Relaxed surfaces of Ag2HgSiS4 (I-42m)

Miller indices refer to the conventional cell with roughly a = 5.6 Å, c = 11.6 Å. A slab's termination, or an adsorbate's site, needn't be the most stable one. Unless it was free, the lattice is the bulk crystal's, which may come from another functional.

A (001) slab (6 Ag, 3 Hg, 12 S and 3 Si atoms), relaxed in r2SCAN:
24
Lattice="5.5655 0 0 0 5.5655 0 0 0 31.7617" pbc="T T F"
Ag 0 2.783 8.336
S 1.844 1.401 8.741
S 3.722 4.164 8.741
Hg 0 0 9.992
Si 2.783 2.783 10.105
S 4.04 1.625 11.396
S 1.526 3.94 11.396
Ag 2.783 0 12.895
Ag 0 2.783 13.077
S 1.224 1.174 14.576
S 4.341 4.391 14.576
Si 0 0 15.881
Hg 2.783 2.783 15.881
S 4.341 1.174 17.185
S 1.224 4.391 17.185
Ag 0 2.783 18.685
Ag 2.783 0 18.867
S 1.526 1.625 20.366
S 4.04 3.94 20.366
Si 2.783 2.783 21.657
Hg 0 0 21.77
S 3.722 1.401 23.021
S 1.844 4.164 23.021
Ag 0 2.783 23.425

A (001) slab (6 Ag, 3 Hg, 12 S and 3 Si atoms), relaxed in r2SCAN with the first 8 atoms held:
24
Lattice="5.5655 0 0 0 5.5655 0 0 0 30.1726" pbc="T T F"
S 1.584 1.584 12.987
S 3.982 3.982 12.987
Hg 0 0 14.292
Si 2.783 2.783 14.292
S 3.982 1.584 15.596
S 1.584 3.982 15.596
Ag 2.783 0 17.185
Ag 0 2.783 17.185
S 1.143 1.143 7.217
S 4.422 4.422 7.217
Hg 2.783 2.783 8.035
Si 0 0 8.58
S 4.327 1.239 9.831
S 1.239 4.327 9.831
Ag 2.783 0 11.295
Ag 0 2.783 11.295
S 1.192 1.192 18.82
S 4.373 4.373 18.82
Hg 2.783 2.783 20.044
Si 0 0 20.113
S 4.367 1.199 21.457
S 1.199 4.367 21.457
Ag 2.783 0 22.903
Ag 0 2.783 22.903

A (101) slab (12 Ag, 6 Hg, 24 S and 6 Si atoms), relaxed in r2SCAN with the first 18 atoms held:
48
Lattice="6.9985 0 0 -2.5726 10.2133 0 0 0 29.4473" pbc="T T F"
Hg 4.786 0.959 12.216
Hg 0 6.066 12.216
S 2.448 0.246 13.078
S 4.661 5.353 13.078
Ag 1.286 2.475 13.47
Ag 3.499 7.582 13.47
S 5.864 2.217 14.208
S 1.079 7.324 14.208
Si 4.786 3.992 14.724
Si 0 9.098 14.724
S 2.753 3.566 15.239
S -2.032 8.672 15.239
Ag 6.072 0.402 15.978
Ag 1.286 5.508 15.978
S -1.134 4.831 16.37
S 1.079 9.938 16.37
Hg 2.573 1.918 17.232
Hg 4.786 7.025 17.232
S 0.027 4.225 7.947
S 1.986 9.26 7.854
Hg 6.585 0.146 8.313
Ag 3.762 1.183 8.892
Ag -1.418 5.977 8.878
S 3.159 6.291 8.876
S 1.312 1.358 9.332
Si 2.188 7.958 9.641
Si 0.123 3.202 9.696
S 0.131 7.636 10.149
S 5.092 2.673 10.333
Ag 3.584 4.751 10.788
Ag -1.305 9.502 11.049
S 3.229 8.933 11.269
S 1.196 3.937 11.402
S 0.233 1.286 18.095
S 2.415 6.342 18.147
Ag -0.675 3.66 18.625
Ag 1.222 8.591 18.559
S 3.788 3.257 19.105
S -1.243 8.35 19.181
Si 2.563 4.905 19.748
Si 0.361 -0.001 19.813
S 2.632 9.956 20.268
Ag -0.947 6.156 20.368
Ag 3.124 1.471 20.589
S 0.707 4.388 20.562
Hg 3.045 7.82 21.155
S 3.731 5.603 21.463
S 1.203 0.508 21.611

A (110) slab (6 Ag, 3 Hg, 12 S and 3 Si atoms), relaxed in r2SCAN:
24
Lattice="6.9985 0 0 -2.5726 6.5085 0 0 0 26.2062" pbc="T T F"
S 1.277 3.97 7.293
Ag -0.932 3.69 7.996
S 2.462 1.087 8.858
Si 2.137 3.252 9.016
S 4.107 4.112 9.223
Hg 0.385 0.21 9.689
S 1.085 3.809 10.847
Ag 0.651 6.324 10.944
Ag 5.619 3.171 11.013
S 5.718 0.612 11.455
S 1.938 0.55 13.103
Hg 2.15 3.214 13.103
S 4.517 4.27 13.103
Si 4.325 6.395 13.103
S 5.718 0.612 14.751
Ag 5.619 3.171 15.193
Ag 0.651 6.324 15.262
S 1.085 3.809 15.359
Hg 0.385 0.21 16.517
S 4.107 4.112 16.983
Si 2.137 3.252 17.19
S 2.462 1.087 17.348
Ag -0.932 3.69 18.21
S 1.277 3.97 18.914

A (112) slab (8 Ag, 4 Hg, 16 S and 4 Si atoms), relaxed in r2SCAN with the first 12 atoms held:
32
Lattice="6.9985 0 0 0 7.8708 0 0 0 27.0323" pbc="T T F"
Hg 2.573 0 12.59
Ag 6.072 1.968 12.59
Si 2.573 3.935 12.59
Ag 6.072 5.903 12.59
S 3.651 2.239 13.324
S 0.54 3.935 13.259
S 3.651 5.631 13.324
S 0.235 0 13.709
Si 0.36 0 15.844
Ag 3.859 1.968 15.844
Hg 0.36 3.935 15.844
Ag 3.859 5.903 15.844
S 4.69 0 7.06
Si 4.787 0 9.019
Ag 1.288 1.837 9.766
Hg 4.997 3.935 9.826
Ag 1.288 6.034 9.766
S 2.872 0 10.04
S 5.895 1.668 10.021
S 5.895 6.203 10.021
S 2.463 3.935 10.453
S 5.337 0 16.51
S 1.448 1.683 16.598
S 1.448 6.187 16.598
S 5.002 3.935 16.962
Ag 1.271 2.466 18.995
Ag 1.271 5.404 18.995
Hg 5.613 0 19.098
Si 4.937 3.935 19.106
S 3.009 3.935 19.946
S 5.998 2.264 20.025
S 5.998 5.607 20.025
